Relaxed structures: Pnma TiSi(001) on P63/mmc Dy(0001)

6 cells of TiSi(001) on 13 of Dy(0001), with [130] along [7-5-20]; the film is strained by +3.9% and +0.4% in the plane and −0.9% along its normal. The learned potential PET-MAD placed the film on the substrate, for up to three pairs of terminations. DFT then relaxed up to 6 Å on each side of the interface, with the rest of the substrate held and the rest of the film rigid, and the same atoms of each slab alone.

The interface (65 Dy, 60 Si and 60 Ti atoms), relaxed in r2SCAN+rVV10:
185
Lattice="-3.6199 12.5396 0 -9.0497 -9.4047 0 0 0 38.4" pbc="T T F"
Dy -9.049 -5.237 6.954
Dy -5.43 -5.237 6.954
Dy -10.859 -2.103 6.954
Dy -7.24 -2.103 6.954
Dy -3.62 -2.103 6.954
Dy -9.049 1.032 6.954
Dy -5.43 1.032 6.954
Dy -1.81 1.032 6.954
Dy -10.859 4.167 6.954
Dy -7.24 4.167 6.954
Dy -3.62 4.167 6.954
Dy -5.43 7.302 6.954
Dy -3.62 10.437 6.954
Dy -9.049 -7.318 9.697
Dy -7.239 -4.183 9.697
Dy -9.049 -1.048 9.697
Dy -5.429 -1.048 9.697
Dy -1.809 -1.048 9.697
Dy -10.859 2.087 9.697
Dy -7.239 2.087 9.697
Dy -3.619 2.087 9.697
Dy -9.049 5.222 9.697
Dy -5.429 5.222 9.697
Dy -1.809 5.222 9.697
Dy -7.239 8.357 9.697
Dy -3.619 8.357 9.697
Dy -9.05 -5.225 12.556
Dy -5.43 -5.225 12.556
Dy -10.86 -2.09 12.556
Dy -7.24 -2.09 12.556
Dy -3.62 -2.09 12.556
Dy -9.05 1.045 12.556
Dy -5.43 1.045 12.556
Dy -1.81 1.045 12.556
Dy -10.86 4.18 12.556
Dy -7.24 4.18 12.556
Dy -3.62 4.18 12.556
Dy -5.43 7.315 12.556
Dy -3.62 10.45 12.556
Dy -9.054 -1.151 15.208
Dy -8.886 -7.292 15.299
Dy -1.887 -0.965 15.305
Dy -10.945 2.129 15.282
Dy -3.816 2.131 15.281
Dy -5.497 5.386 15.334
Dy -7.168 -4.226 15.375
Dy -5.471 -0.987 15.381
Dy -1.7 5.114 15.414
Dy -8.975 5.218 15.373
Dy -7.144 8.536 15.379
Dy -3.435 8.397 15.53
Dy -7.359 2.088 15.55
Dy -1.767 1.653 17.819
Dy -3.736 4.337 17.882
Dy -9.753 0.517 17.975
Dy -5.12 -5.2 18.137
Dy -7.35 -2.134 18.067
Dy -10.39 3.923 18.272
Dy -5.264 7.744 18.31
Dy -4.032 11.109 18.281
Dy -7.11 4.149 18.494
Dy -3.758 -1.518 18.559
Dy -8.494 -5.368 18.652
Dy -10.857 -2.653 18.711
Dy -5.747 1.2 18.668
Si -6.312 -3.755 20.31
Si -8.93 -1.142 20.32
Si -1.828 0.612 20.378
Si -4.592 3.349 20.414
Si -7.155 6.204 20.412
Si -11.418 1.542 20.468
Ti -8.84 1.465 20.534
Ti -1.966 3.384 20.548
Ti -8.369 -8.441 20.586
Ti -3.682 -3.808 20.624
Ti -4.574 5.902 20.59
Ti -6.319 -1.153 20.656
Si -9.404 3.892 21.305
Si -4.777 8.443 21.318
Si -2.13 5.893 21.442
Si -8.53 -6.044 21.456
Ti -5.874 -6.033 21.521
Si -3.85 -1.4 21.483
Ti -11.206 -0.83 21.543
Si -6.523 1.287 21.481
Ti -8.569 -3.417 21.567
Ti -3.977 1.177 21.646
Ti -4.787 11.034 21.62
Ti -6.78 3.91 21.675
Ti -8.269 -0.47 22.844
Ti -1.074 1.571 22.842
Si -7.482 -7.766 22.926
Ti -5.577 -3.098 22.864
Ti -10.954 2.167 22.911
Si -8.352 2.164 22.941
Ti -3.781 4.177 22.856
Ti -6.469 6.827 22.882
Si -3.841 6.82 22.941
Si -10.209 -5.18 22.956
Si -5.625 -0.468 23.007
Si -6.531 9.43 22.96
Ti -7.835 -5.435 24.034
Ti -10.542 -2.825 24.039
Si -7.927 -2.822 23.964
Si -10.613 -0.211 23.959
Si -3.392 1.864 24.002
Ti -8.73 4.495 24.009
Si -6.105 4.5 24.008
Si -8.84 7.103 23.951
Ti -4.171 9.177 24.016
Si -4.276 11.799 23.985
Ti -3.264 -0.758 24.058
Ti -6 1.886 24.059
Ti -8.984 1.506 25.344
Ti -11.697 4.114 25.344
Si -6.171 -3.731 25.408
Si -8.886 -1.119 25.408
Ti -6.275 -1.127 25.369
Si -1.646 0.971 25.408
Si -11.601 1.494 25.408
Si -4.361 3.583 25.408
Ti -1.752 3.585 25.36
Si -7.076 6.196 25.408
Ti -4.461 6.2 25.355
Ti -7.175 8.802 25.354
Si -8.433 -6.082 26.456
Ti -8.53 -3.46 26.523
Si -3.908 -1.38 26.456
Ti -11.245 -0.848 26.523
Si -6.623 1.232 26.456
Ti -4.005 1.242 26.523
Si -9.338 3.845 26.456
Ti -6.72 3.855 26.523
Si -2.098 5.935 26.456
Ti -9.435 6.467 26.523
Si -4.813 8.547 26.456
Ti -4.91 11.169 26.523
Ti -5.55 -3.085 27.826
Ti -8.265 -0.472 27.826
Ti -1.026 1.617 27.826
Ti -10.98 2.14 27.826
Ti -3.74 4.23 27.826
Ti -6.455 6.842 27.826
Si -10.177 -5.175 27.858
Si -5.652 -0.473 27.858
Si -8.367 2.139 27.858
Si -11.081 4.752 27.858
Si -3.842 6.842 27.858
Si -6.557 9.454 27.858
Ti -7.8 -5.423 28.942
Ti -10.515 -2.811 28.942
Si -7.902 -2.811 28.925
Ti -3.275 -0.721 28.942
Si -10.617 -0.198 28.925
Ti -5.99 1.891 28.942
Si -3.377 1.892 28.925
Ti -8.705 4.504 28.942
Si -6.092 4.504 28.925
Si -8.807 7.117 28.925
Ti -4.18 9.206 28.942
Si -4.282 11.819 28.925
Ti -6.238 -1.081 30.259
Ti -8.953 1.531 30.259
Ti -1.714 3.621 30.259
Ti -11.668 4.144 30.259
Ti -4.428 6.233 30.259
Ti -7.143 8.846 30.259
Si -6.156 -3.713 30.454
Si -8.871 -1.101 30.454
Si -1.631 0.989 30.454
Si -11.586 1.512 30.454
Si -4.346 3.602 30.454
Si -7.061 6.214 30.454
Ti -8.665 -3.603 31.276
Ti -11.38 -0.991 31.276
Ti -4.14 1.099 31.276
Ti -6.855 3.711 31.276
Ti -9.57 6.324 31.276
Ti -5.045 11.026 31.276
Si -8.466 -6.112 31.363
Si -3.941 -1.41 31.363
Si -6.656 1.202 31.363
Si -9.371 3.815 31.363
Si -2.131 5.905 31.363
Si -4.846 8.517 31.363

The strained slab of Pnma TiSi(001) alone (60 Si and 60 Ti atoms), relaxed in r2SCAN+rVV10:
120
Lattice="-3.6199 12.5396 0 -9.0497 -9.4047 0 0 0 24" pbc="T T F"
Si -6.195 -3.729 6.55
Si -8.91 -1.117 6.55
Si -1.67 0.973 6.55
Si -11.625 1.496 6.55
Si -4.385 3.586 6.55
Si -7.1 6.198 6.55
Ti -6.404 -1.229 6.629
Ti -9.118 1.384 6.629
Ti -1.879 3.473 6.629
Ti -11.833 3.996 6.629
Ti -4.594 6.086 6.629
Ti -7.309 8.698 6.629
Si -8.445 -6.068 7.446
Si -3.92 -1.366 7.446
Si -6.635 1.247 7.446
Si -9.35 3.859 7.446
Si -2.11 5.949 7.446
Si -4.825 8.561 7.446
Ti -8.492 -3.396 7.667
Ti -11.207 -0.784 7.667
Ti -3.967 1.306 7.667
Ti -6.682 3.919 7.667
Ti -9.397 6.531 7.667
Ti -4.872 11.234 7.667
Si -10.15 -5.118 8.997
Ti -5.524 -3.028 8.988
Ti -8.239 -0.415 8.988
Si -5.626 -0.416 8.997
Ti -1 1.675 8.988
Ti -10.954 2.197 8.988
Si -8.341 2.197 8.997
Ti -3.715 4.287 8.988
Si -11.056 4.809 8.997
Ti -6.429 6.899 8.988
Si -3.816 6.899 8.997
Si -6.531 9.511 8.997
Ti -7.798 -5.396 10.075
Ti -10.513 -2.783 10.075
Si -7.902 -2.783 10.059
Ti -3.273 -0.693 10.075
Si -10.617 -0.171 10.059
Ti -5.988 1.919 10.075
Si -3.378 1.919 10.059
Ti -8.703 4.531 10.075
Si -6.093 4.532 10.059
Si -8.807 7.144 10.059
Ti -4.178 9.234 10.075
Si -4.283 11.846 10.059
Ti -8.071 -8.386 11.412
Ti -3.546 -3.684 11.412
Ti -6.261 -1.072 11.412
Ti -8.976 1.541 11.412
Ti -1.736 3.631 11.412
Ti -4.451 6.243 11.412
Si -6.162 -3.689 11.476
Si -8.877 -1.076 11.476
Si -1.637 1.014 11.476
Si -11.592 1.536 11.476
Si -4.352 3.626 11.476
Si -7.067 6.238 11.476
Si -8.424 -6.04 12.524
Si -3.899 -1.337 12.524
Si -6.614 1.275 12.524
Si -9.329 3.888 12.524
Si -2.089 5.977 12.524
Si -4.804 8.59 12.524
Ti -5.806 -6.03 12.591
Ti -8.521 -3.418 12.591
Ti -1.282 -1.328 12.591
Ti -11.236 -0.805 12.591
Ti -3.996 1.285 12.591
Ti -6.711 3.897 12.591
Si -7.453 -7.745 13.925
Si -10.168 -5.133 13.925
Ti -5.542 -3.042 13.893
Si -2.928 -3.043 13.925
Ti -8.257 -0.43 13.893
Si -5.643 -0.43 13.925
Ti -1.017 1.66 13.893
Ti -10.971 2.182 13.893
Si -8.358 2.182 13.925
Ti -3.732 4.272 13.893
Ti -6.446 6.885 13.893
Si -3.833 6.884 13.925
Ti -7.791 -5.381 15.009
Si -5.178 -5.38 14.993
Ti -10.506 -2.768 15.009
Si -7.893 -2.768 14.993
Ti -3.266 -0.678 15.009
Si -0.653 -0.678 14.993
Si -10.608 -0.156 14.993
Ti -5.981 1.934 15.009
Si -3.368 1.934 14.993
Ti -8.696 4.546 15.009
Si -6.083 4.547 14.993
Ti -4.171 9.249 15.009
Ti -8.039 -8.354 16.327
Ti -3.515 -3.651 16.327
Ti -6.229 -1.039 16.327
Ti -8.944 1.574 16.327
Ti -1.705 3.664 16.327
Ti -4.42 6.276 16.327
Si -6.147 -3.67 16.522
Si -8.862 -1.058 16.522
Si -1.622 1.032 16.522
Si -11.577 1.554 16.522
Si -4.337 3.644 16.522
Si -7.052 6.257 16.522
Ti -5.941 -6.173 17.344
Ti -8.656 -3.561 17.344
Ti -1.417 -1.471 17.344
Ti -11.371 -0.948 17.344
Ti -4.131 1.142 17.344
Ti -6.846 3.754 17.344
Si -8.457 -6.07 17.431
Si -3.932 -1.368 17.431
Si -6.647 1.245 17.431
Si -9.362 3.857 17.431
Si -2.122 5.947 17.431
Si -4.837 8.56 17.431
